Relaxed structures: In0.625Al0.25Ga0.125As0.3125P0.6875/Al0.0625Ga0.9375As on Al0.25Ga0.75As(001)

Each layer is strained to the substrate's lattice, and an alloy is one quasirandom cell.

Bulk In0.625Al0.25Ga0.125As0.3125P0.6875, strained in its (001) plane (4 Al, 5 As, 2 Ga, 10 In and 11 P atoms), relaxed in r2SCAN+rVV10:
32
Lattice="7.9974 0 0 0 7.9974 0 0 0 11.8275" pbc="T T T"
In 0.007 0.005 0.85
In 0.049 3.993 0.806
Al 3.948 4.02 0.754
In 3.991 7.971 0.797
P 2.126 4.085 2.249
As 5.875 4.085 2.24
P 2.016 7.913 2.365
P 5.981 7.916 2.365
In 2.043 2.035 3.734
Ga 2.073 5.966 3.696
Al 5.919 6.005 3.743
In 5.958 2.002 3.793
As 0.015 5.899 5.051
P 0.023 2.098 5.225
P 3.978 6 5.164
P 3.975 1.994 5.338
Ga 0.053 3.996 6.59
Al 3.954 4.02 6.553
In 0.047 7.995 6.613
Al 3.948 7.972 6.566
P 2.017 3.993 7.926
As 5.989 3.991 7.921
P 2.126 0.006 8.038
As 5.874 0.009 8.039
In 2.076 5.968 9.498
In 2.039 2.029 9.558
In 5.96 2.041 9.65
In 5.92 5.958 9.588
As 0.025 6.013 11.046
P 0.027 1.987 11.105
P 3.967 2.097 11.215
P 3.967 5.894 11.167

A superlattice of the two layers (8 Al, 31 As, 25 Ga, 15 In and 17 P atoms), relaxed in r2SCAN:
96
Lattice="7.9974 0 0 0 7.9974 0 0 0 34.6788" pbc="T T T"
Al 3.954 4.03 0.738
In 0.036 4.034 0.785
In 4.002 7.966 0.805
In 7.99 7.952 0.836
P 2.122 4.095 2.219
As 5.871 4.095 2.231
P 2.01 7.901 2.347
P 5.985 7.905 2.374
In 2.036 2.035 3.707
Ga 2.078 5.965 3.69
Al 5.915 6.003 3.749
In 5.964 2.004 3.779
As 0.017 5.895 5.045
P 0.026 2.099 5.214
P 3.976 5.997 5.164
P 3.971 1.994 5.314
Al 3.953 4.014 6.542
Ga 0.055 3.993 6.582
In 0.045 7.993 6.606
Al 3.947 7.977 6.554
P 2.02 3.991 7.916
As 5.987 3.988 7.909
P 2.128 0.007 8.027
As 5.87 0.01 8.032
In 2.041 2.03 9.547
In 2.079 5.966 9.487
In 5.96 2.044 9.643
In 5.916 5.953 9.58
As 0.028 6.008 11.031
P 0.031 1.99 11.091
P 3.966 2.105 11.21
P 3.964 5.883 11.164
In 0.055 3.992 12.624
Al 3.943 4.017 12.595
In 3.988 7.971 12.603
In 0.014 0.005 12.657
P 2.113 4.083 14.094
As 5.889 4.083 14.063
P 2.021 7.917 14.177
P 5.982 7.917 14.155
Ga 2.066 5.983 15.525
Al 5.941 6.02 15.541
In 2.032 2.023 15.574
In 5.979 1.987 15.598
As 0.008 5.992 16.902
P 4 6.002 16.939
P 0.013 2.009 17.088
P 3.997 1.999 17.135
Al 0.012 0.006 18.339
Ga 4.001 4.038 18.342
Ga 3.992 7.961 18.346
Ga 0.004 3.999 18.355
As 6.004 7.979 19.747
As 2.005 4.019 19.763
As 5.997 4.019 19.761
As 1.998 7.979 19.764
Ga 2.009 2.001 21.156
Ga 5.992 1.998 21.151
Ga 1.999 5.998 21.189
Ga 6.002 6.001 21.183
As 0 1.999 22.566
As 4.001 1.999 22.579
As 0 5.999 22.595
As 4.002 5.998 22.592
Ga 0 0.005 23.993
Ga 4 0.002 23.996
Ga 0 3.993 23.993
Ga 4 3.996 23.996
As 1.998 0.001 25.408
As 6 0.002 25.408
As 1.998 3.997 25.408
As 6 3.997 25.408
Ga 1.997 1.999 26.82
Ga 5.999 2 26.82
Ga 1.996 5.998 26.823
Ga 6 5.997 26.822
As 3.998 2 28.227
As 7.995 1.993 28.237
As 3.999 5.998 28.235
As 7.995 6.006 28.247
Ga 3.999 0.006 29.645
Ga 3.996 3.993 29.642
Ga 7.996 3.993 29.644
Al 7.991 0.006 29.669
As 2.011 0.011 31.063
As 5.98 0.012 31.08
As 1.998 3.989 31.056
As 5.994 3.988 31.055
Ga 2.009 2.001 32.497
Ga 5.976 2.012 32.508
Ga 2.013 5.997 32.454
Ga 5.976 5.987 32.462
As 7.996 6.01 33.808
As 0 1.981 33.889
As 3.99 5.917 33.885
As 3.985 2.078 33.95
